Relaxed surfaces of Ag18N6PdSe5O18 (P1)

Miller indices refer to the conventional cell with roughly a = 11.6 Å, b = 8.5 Å, c = 8.5 Å, alpha = 60.0°, beta = 90.0°, gamma = 90.0°. A slab's termination, or an adsorbate's site, needn't be the most stable one. Unless it was free, the lattice is the bulk crystal's, which may come from another functional.

A (100) slab (18 Ag, 6 N, 18 O, 1 Pd and 5 Se atoms), relaxed in r2SCAN with the first 18 atoms held:
48
Lattice="8.3595 0 0 4.1612 7.3814 0 0 0 26.0819" pbc="T T F"
N 8.312 4.903 10.953
Pd 4.235 2.588 11.35
Ag 9.094 2.98 11.639
Ag 6.18 5.136 11.577
Ag 9.537 6.525 11.667
O 6.825 0.614 12.509
O 1.141 0.971 12.517
O 4.266 5.857 12.544
Se 8.265 0.027 13.144
N 4.044 2.431 13.159
Ag 5.997 2.87 13.747
Ag 2.813 4.002 13.746
Ag 3.412 0.551 13.78
O 8.044 3.401 14.28
O 9.688 5.523 14.262
O 7.029 5.873 14.253
N 8.263 0.039 14.877
Se 8.256 4.942 14.918
N 4.189 2.409 7.539
Ag 5.446 3.829 8.144
Ag 2.38 2.83 8.238
Ag 4.708 0.634 8.315
O 6.9 5.38 8.527
O 8.685 3.386 8.572
O 9.512 5.959 8.612
Se 8.356 4.903 9.197
N 0.106 0.028 9.437
Ag 7.101 1.428 9.82
Ag 3.668 5.546 9.799
Ag 1.986 0.456 9.926
O 5.75 2.971 10.123
O 2.987 3.642 10.232
O 3.927 0.773 10.563
Ag 6.328 0.545 15.689
Ag 1.288 1.493 15.666
Ag 4.629 5.497 15.704
O 5.296 3.452 16.145
O 2.672 3.1 16.163
O 4.293 1 16.299
N 8.264 4.96 16.645
Se 4.087 2.557 16.97
Ag 7.735 2.996 17.335
Ag 10.225 5.493 17.327
Ag 6.883 6.455 17.325
O 1.405 0.532 18.12
O 7.167 1.118 18.129
O 3.764 5.952 18.14
Se 8.3 0.079 18.871

A (100) slab (18 Ag, 6 N, 18 O, 1 Pd and 5 Se atoms), relaxed in r2SCAN with the first 18 atoms held:
48
Lattice="8.3595 0 0 4.1612 7.3814 0 0 0 26.1186" pbc="T T F"
N 0.108 0.016 11.177
Se 8.37 4.925 11.212
Ag 2.087 0.422 11.945
Ag 7.061 1.508 11.867
Ag 3.546 5.487 11.892
O 5.685 3.086 12.138
O 2.864 3.541 12.361
O 4.084 0.791 12.559
N 8.312 4.903 12.945
Pd 4.235 2.588 13.342
Ag 9.094 2.98 13.631
Ag 6.18 5.136 13.569
Ag 9.537 6.525 13.659
O 6.825 0.614 14.501
O 1.141 0.971 14.509
O 4.266 5.857 14.536
Se 8.265 0.027 15.136
N 4.044 2.431 15.151
N 8.442 4.858 7.616
Ag 7.815 3.045 8.218
Ag 7.209 6.341 8.199
Ag 10.313 5.237 8.253
O 1.591 0.466 8.796
O 7.309 1.003 8.78
O 3.968 5.828 8.832
N 4.222 2.453 9.38
Se 4.276 7.37 9.419
Ag 5.529 3.792 10.015
Ag 4.667 0.644 10.126
Ag 2.439 2.968 10.095
O 8.742 3.412 10.601
O 6.894 5.372 10.559
O 9.499 6.015 10.622
Ag 3.48 0.546 15.846
Ag 5.975 2.939 15.755
Ag 2.779 3.95 15.806
O 8.05 3.42 16.172
O 9.678 5.517 16.192
O 7.051 5.872 16.203
N 8.263 0.048 16.873
Se 8.263 4.929 16.954
Ag 6.269 0.514 17.493
Ag 1.271 1.577 17.475
Ag 4.694 5.47 17.487
O 2.628 3.04 18.195
O 5.252 3.526 18.154
O 4.362 1.013 18.272
Se 4.088 2.556 18.946
